Relaxed surfaces of Zn9Ir15Co8 (P-6m2)

Miller indices refer to the conventional cell with roughly a = 5.4 Å, c = 16.8 Å. A slab's termination, or an adsorbate's site, needn't be the most stable one. Unless it was free, the lattice is the bulk crystal's, which may come from another functional.

A (0001) slab (8 Co, 15 Ir and 9 Zn atoms, net moment 1.9 μB), relaxed in r2SCAN with the first 16 atoms held:
32
Lattice="5.4271 0 0 -2.7136 4.7 0 0 0 28.9114" pbc="T T F"
Zn 0 3.133 5.631
Ir 1.36 0.785 5.952
Ir 4.067 0.785 5.952
Ir 2.714 3.13 5.952
Zn 0 0 8.033
Zn 2.714 0 8.022
Zn -1.357 2.35 8.022
Zn 1.357 2.35 8.022
Ir 1.355 0.783 10.189
Ir 4.072 0.783 10.189
Ir 0 3.133 10.161
Ir 2.714 3.135 10.189
Co 0 0 12.213
Co -1.351 2.353 12.207
Co 1.351 2.353 12.207
Co 0 4.694 12.207
Ir 1.357 0.783 14.261
Ir 4.07 0.783 14.261
Ir 0 3.133 14.268
Ir 2.714 3.133 14.261
Co 0 0 16.318
Co 2.714 0.005 16.317
Co 1.361 2.348 16.317
Co 4.066 2.348 16.317
Ir 0 3.133 18.347
Ir 1.356 0.783 18.353
Ir 4.071 0.783 18.353
Ir 2.714 3.134 18.353
Zn 0 0 20.558
Zn -1.355 2.351 20.554
Zn 1.355 2.351 20.554
Zn 0 4.698 20.554

A (0001) slab with N added as an adsorbate (24 Co, 45 Ir, 1 N and 27 Zn atoms, net moment 3.3 μB), relaxed in r2SCAN with the first 48 atoms held:
97
Lattice="0 9.4001 0 -8.1407 4.7 0 0 0 28.9114" pbc="T T F"
Zn 0 0 5.865
Zn -4.07 2.35 5.866
Zn -1.357 2.35 5.866
Zn -5.427 4.701 5.866
Zn -2.714 4.7 5.865
Zn 0 4.701 5.866
Zn -6.783 7.05 5.866
Zn -4.071 7.05 5.866
Zn -1.356 7.05 5.866
Zn -5.427 9.4 5.865
Zn -2.714 9.401 5.866
Zn -6.785 11.75 5.866
Ir -1.356 0.783 8.07
Ir -5.427 3.133 8.065
Ir -2.714 3.134 8.07
Ir 0 3.133 8.065
Ir -6.785 5.483 8.07
Ir -4.069 5.483 8.07
Ir -1.358 5.483 8.07
Ir -5.427 7.834 8.07
Ir -2.714 7.833 8.065
Ir 0 7.834 8.07
Ir -6.783 10.183 8.07
Ir -4.071 10.183 8.07
Co 0 0 10.108
Co -4.076 2.353 10.102
Co -1.351 2.353 10.102
Co -5.427 4.694 10.102
Co -2.714 4.7 10.108
Co 0 4.694 10.102
Co -6.789 7.053 10.102
Co -4.065 7.053 10.102
Co -1.362 7.053 10.102
Co -5.427 9.4 10.108
Co -2.714 9.394 10.102
Co -6.779 11.753 10.102
Ir -1.357 0.783 12.153
Ir -5.427 3.133 12.153
Ir -2.714 3.133 12.153
Ir 0 3.133 12.153
Ir -6.784 5.483 12.153
Ir -4.07 5.483 12.153
Ir -1.357 5.483 12.153
Ir -5.427 7.833 12.153
Ir -2.714 7.833 12.153
Ir 0 7.833 12.153
Ir -6.784 10.183 12.153
Ir -4.07 10.183 12.153
Co 0 0 14.204
Co -4.085 2.359 14.207
Co -1.342 2.352 14.209
Co -5.433 4.687 14.209
Co -2.714 4.7 14.198
Co 0 4.683 14.207
Co -6.798 7.052 14.209
Co -4.055 7.059 14.207
Co -1.366 7.062 14.209
Co -5.427 9.4 14.198
Co -2.708 9.387 14.209
Co -6.775 11.762 14.209
Ir -1.354 0.782 16.235
Ir -2.714 3.132 16.219
Ir -6.787 5.482 16.235
Ir -4.072 5.484 16.219
Ir -1.355 5.484 16.219
Ir -5.427 7.832 16.219
Ir 0 7.836 16.235
Ir -6.786 10.184 16.219
Ir -4.069 10.184 16.219
Ir -5.425 3.132 16.275
Ir 0 3.135 16.275
Ir -2.715 7.832 16.275
Zn 0 0 18.427
Zn -4.059 2.343 18.392
Zn -1.352 2.34 18.399
Zn -5.438 4.701 18.399
Zn -2.714 4.7 18.367
Zn 0 4.714 18.392
Zn -6.789 7.04 18.399
Zn -4.082 7.043 18.392
Zn -1.351 7.059 18.399
Zn -5.427 9.4 18.367
Zn -2.703 9.401 18.399
Zn -6.79 11.759 18.399
Ir -2.694 3.148 20.45
Ir -4.067 5.459 20.45
Ir -1.379 5.492 20.45
Ir -5.446 7.848 20.45
Ir -6.761 10.193 20.45
Ir -4.074 10.159 20.45
Ir -1.423 0.821 20.529
Ir -6.718 5.521 20.529
Ir 0 7.757 20.529
Zn -5.357 3.093 20.765
Zn 0 3.214 20.765
Zn -2.784 7.793 20.765
N 0 0 21.551

A (0001) slab with N added as an adsorbate (24 Co, 45 Ir, 1 N and 27 Zn atoms, net moment 2.9 μB), relaxed in r2SCAN with the first 48 atoms held:
97
Lattice="0 9.4001 0 -8.1407 4.7 0 0 0 28.9114" pbc="T T F"
Zn 0 0 5.865
Zn -4.07 2.35 5.866
Zn -1.357 2.35 5.866
Zn -5.427 4.701 5.866
Zn -2.714 4.7 5.865
Zn 0 4.701 5.866
Zn -6.783 7.05 5.866
Zn -4.071 7.05 5.866
Zn -1.356 7.05 5.866
Zn -5.427 9.4 5.865
Zn -2.714 9.401 5.866
Zn -6.785 11.75 5.866
Ir -1.356 0.783 8.07
Ir -5.427 3.133 8.065
Ir -2.714 3.134 8.07
Ir 0 3.133 8.065
Ir -6.785 5.483 8.07
Ir -4.069 5.483 8.07
Ir -1.358 5.483 8.07
Ir -5.427 7.834 8.07
Ir -2.714 7.833 8.065
Ir 0 7.834 8.07
Ir -6.783 10.183 8.07
Ir -4.071 10.183 8.07
Co 0 0 10.108
Co -4.076 2.353 10.102
Co -1.351 2.353 10.102
Co -5.427 4.694 10.102
Co -2.714 4.7 10.108
Co 0 4.694 10.102
Co -6.789 7.053 10.102
Co -4.065 7.053 10.102
Co -1.362 7.053 10.102
Co -5.427 9.4 10.108
Co -2.714 9.394 10.102
Co -6.779 11.753 10.102
Ir -1.357 0.783 12.153
Ir -5.427 3.133 12.153
Ir -2.714 3.133 12.153
Ir 0 3.133 12.153
Ir -6.784 5.483 12.153
Ir -4.07 5.483 12.153
Ir -1.357 5.483 12.153
Ir -5.427 7.833 12.153
Ir -2.714 7.833 12.153
Ir 0 7.833 12.153
Ir -6.784 10.183 12.153
Ir -4.07 10.183 12.153
Co -0.012 0.007 14.199
Co -4.076 2.354 14.216
Co -1.351 2.354 14.216
Co -5.429 4.68 14.205
Co -2.714 4.687 14.199
Co -6.8 7.061 14.205
Co -4.052 7.058 14.205
Co -1.375 7.058 14.205
Co -8.139 9.38 14.205
Co -5.416 9.407 14.199
Co -2.714 9.393 14.216
Co -6.768 11.761 14.205
Ir -1.361 0.786 16.246
Ir -2.714 3.129 16.246
Ir -6.785 5.484 16.212
Ir -4.07 5.482 16.212
Ir -1.357 5.482 16.212
Ir -5.426 7.834 16.212
Ir -0.001 7.834 16.212
Ir -6.783 10.184 16.212
Ir -4.066 10.186 16.246
Ir -5.423 3.131 16.276
Ir -0.004 3.131 16.276
Ir -2.714 7.838 16.276
Zn -8.139 4.699 18.377
Zn -5.437 4.706 18.375
Zn -2.714 4.702 18.377
Zn -4.071 7.039 18.375
Zn -1.357 7.039 18.375
Zn -6.774 7.055 18.375
Zn -8.131 9.406 18.375
Zn -5.429 9.399 18.377
Zn -6.794 11.755 18.375
Zn -4.069 2.349 18.453
Zn -1.359 2.349 18.453
Zn -2.714 9.402 18.453
Ir -6.791 5.527 20.435
Ir -4.105 5.456 20.435
Ir -1.322 5.456 20.435
Ir -5.386 7.817 20.435
Ir -0.041 7.817 20.435
Ir -6.777 10.227 20.435
Ir -1.302 0.752 20.557
Ir -2.714 3.197 20.557
Ir -4.125 10.152 20.557
Zn -5.506 3.179 20.763
Zn -2.714 7.742 20.763
Zn -8.062 7.879 20.763
N -2.714 1.567 21.609

A (0001) slab with O added as an adsorbate (24 Co, 45 Ir, 1 O and 27 Zn atoms, net moment 1.3 μB), relaxed in r2SCAN with the first 48 atoms held:
97
Lattice="0 9.4001 0 -8.1407 4.7 0 0 0 28.9114" pbc="T T F"
Zn 0 0 5.865
Zn -4.07 2.35 5.866
Zn -1.357 2.35 5.866
Zn -5.427 4.701 5.866
Zn -2.714 4.7 5.865
Zn 0 4.701 5.866
Zn -6.783 7.05 5.866
Zn -4.071 7.05 5.866
Zn -1.356 7.05 5.866
Zn -5.427 9.4 5.865
Zn -2.714 9.401 5.866
Zn -6.785 11.75 5.866
Ir -1.356 0.783 8.07
Ir -5.427 3.133 8.065
Ir -2.714 3.134 8.07
Ir 0 3.133 8.065
Ir -6.785 5.483 8.07
Ir -4.069 5.483 8.07
Ir -1.358 5.483 8.07
Ir -5.427 7.834 8.07
Ir -2.714 7.833 8.065
Ir 0 7.834 8.07
Ir -6.783 10.183 8.07
Ir -4.071 10.183 8.07
Co 0 0 10.108
Co -4.076 2.353 10.102
Co -1.351 2.353 10.102
Co -5.427 4.694 10.102
Co -2.714 4.7 10.108
Co 0 4.694 10.102
Co -6.789 7.053 10.102
Co -4.065 7.053 10.102
Co -1.362 7.053 10.102
Co -5.427 9.4 10.108
Co -2.714 9.394 10.102
Co -6.779 11.753 10.102
Ir -1.357 0.783 12.153
Ir -5.427 3.133 12.153
Ir -2.714 3.133 12.153
Ir 0 3.133 12.153
Ir -6.784 5.483 12.153
Ir -4.07 5.483 12.153
Ir -1.357 5.483 12.153
Ir -5.427 7.833 12.153
Ir -2.714 7.833 12.153
Ir 0 7.833 12.153
Ir -6.784 10.183 12.153
Ir -4.07 10.183 12.153
Co -0.014 0.008 14.2
Co -4.074 2.352 14.216
Co -1.353 2.352 14.216
Co -5.429 4.68 14.204
Co -2.714 4.684 14.2
Co -6.8 7.062 14.204
Co -4.052 7.058 14.204
Co -1.375 7.058 14.204
Co -8.139 9.38 14.204
Co -5.413 9.408 14.2
Co -2.714 9.396 14.216
Co -6.767 11.762 14.204
Ir -6.786 5.484 16.21
Ir -4.07 5.481 16.21
Ir -1.357 5.481 16.21
Ir -5.425 7.835 16.21
Ir -0.002 7.835 16.21
Ir -6.782 10.184 16.21
Ir -1.361 0.786 16.25
Ir -5.421 3.13 16.275
Ir -2.714 3.128 16.25
Ir -0.006 3.13 16.275
Ir -2.714 7.841 16.275
Ir -4.066 10.186 16.25
Zn -0.001 0.001 18.38
Zn -5.446 4.707 18.368
Zn -2.714 4.698 18.38
Zn -4.067 7.031 18.368
Zn -1.36 7.031 18.368
Zn -6.769 7.062 18.368
Zn -8.122 9.407 18.368
Zn -5.426 9.401 18.38
Zn -6.799 11.763 18.368
Zn -4.068 2.348 18.469
Zn -1.36 2.348 18.469
Zn -2.714 9.403 18.469
Ir -4.122 5.434 20.42
Ir -1.305 5.434 20.42
Ir -6.801 5.553 20.42
Ir -5.359 7.813 20.42
Ir -0.068 7.813 20.42
Ir -6.767 10.253 20.42
Ir -1.274 0.735 20.564
Ir -2.714 3.229 20.564
Ir -4.154 10.135 20.564
Zn -5.525 3.19 20.765
Zn -2.714 7.72 20.765
Zn -8.043 7.89 20.765
O -2.714 1.567 21.66

A (0001) slab with O added as an adsorbate (24 Co, 45 Ir, 1 O and 27 Zn atoms, net moment 1.9 μB), relaxed in r2SCAN with the first 48 atoms held:
97
Lattice="0 9.4001 0 -8.1407 4.7 0 0 0 28.9114" pbc="T T F"
Zn 0 0 5.865
Zn -4.07 2.35 5.866
Zn -1.357 2.35 5.866
Zn -5.427 4.701 5.866
Zn -2.714 4.7 5.865
Zn 0 4.701 5.866
Zn -6.783 7.05 5.866
Zn -4.071 7.05 5.866
Zn -1.356 7.05 5.866
Zn -5.427 9.4 5.865
Zn -2.714 9.401 5.866
Zn -6.785 11.75 5.866
Ir -1.356 0.783 8.07
Ir -5.427 3.133 8.065
Ir -2.714 3.134 8.07
Ir 0 3.133 8.065
Ir -6.785 5.483 8.07
Ir -4.069 5.483 8.07
Ir -1.358 5.483 8.07
Ir -5.427 7.834 8.07
Ir -2.714 7.833 8.065
Ir 0 7.834 8.07
Ir -6.783 10.183 8.07
Ir -4.071 10.183 8.07
Co 0 0 10.108
Co -4.076 2.353 10.102
Co -1.351 2.353 10.102
Co -5.427 4.694 10.102
Co -2.714 4.7 10.108
Co 0 4.694 10.102
Co -6.789 7.053 10.102
Co -4.065 7.053 10.102
Co -1.362 7.053 10.102
Co -5.427 9.4 10.108
Co -2.714 9.394 10.102
Co -6.779 11.753 10.102
Ir -1.357 0.783 12.153
Ir -5.427 3.133 12.153
Ir -2.714 3.133 12.153
Ir 0 3.133 12.153
Ir -6.784 5.483 12.153
Ir -4.07 5.483 12.153
Ir -1.357 5.483 12.153
Ir -5.427 7.833 12.153
Ir -2.714 7.833 12.153
Ir 0 7.833 12.153
Ir -6.784 10.183 12.153
Ir -4.07 10.183 12.153
Co 0 0 14.203
Co -1.343 2.349 14.21
Co -4.086 2.359 14.207
Co -5.435 4.689 14.21
Co -2.714 4.7 14.197
Co 0 4.683 14.207
Co -6.797 7.049 14.21
Co -4.055 7.059 14.207
Co -1.363 7.062 14.21
Co -5.427 9.4 14.197
Co -2.706 9.389 14.21
Co -6.778 11.762 14.21
Ir -1.351 0.78 16.24
Ir -2.716 3.132 16.218
Ir -6.79 5.48 16.24
Ir -4.07 5.486 16.218
Ir -1.355 5.482 16.218
Ir -5.425 7.832 16.218
Ir 0 7.84 16.24
Ir -6.786 10.182 16.218
Ir -4.071 10.186 16.218
Ir -5.424 3.132 16.275
Ir 0 3.136 16.275
Ir -2.716 7.832 16.275
Zn -4.058 2.343 18.396
Zn -1.351 2.336 18.395
Zn -5.442 4.702 18.395
Zn -2.714 4.7 18.366
Zn 0 4.714 18.396
Zn -6.79 7.036 18.395
Zn -4.083 7.043 18.396
Zn -1.347 7.062 18.395
Zn -5.427 9.4 18.366
Zn -2.698 9.402 18.395
Zn -6.794 11.762 18.395
Zn 0 0 18.465
Ir -2.661 3.149 20.433
Ir -4.083 5.43 20.433
Ir -1.397 5.521 20.433
Ir -5.479 7.849 20.433
Ir -4.058 10.13 20.433
Ir -6.744 10.221 20.433
Ir -1.441 0.832 20.553
Ir -6.699 5.532 20.553
Ir 0 7.736 20.553
Zn -5.338 3.082 20.766
Zn 0 3.236 20.766
Zn -2.802 7.782 20.766
O 0 0 21.648
